Relaxed crystal structures

USiO4 (I41/amd), relaxed in r2SCAN:
{"group": "I4_1/amd", "origin": 2, "cell": {"a": 6.976, "c": 6.285}, "sites": [["U", "4a", 0, 0.75, 0.125], ["Si", "4b", 0, 0.25, 0.375], ["O", "16h", 0, 0.0693, 0.2092]]}
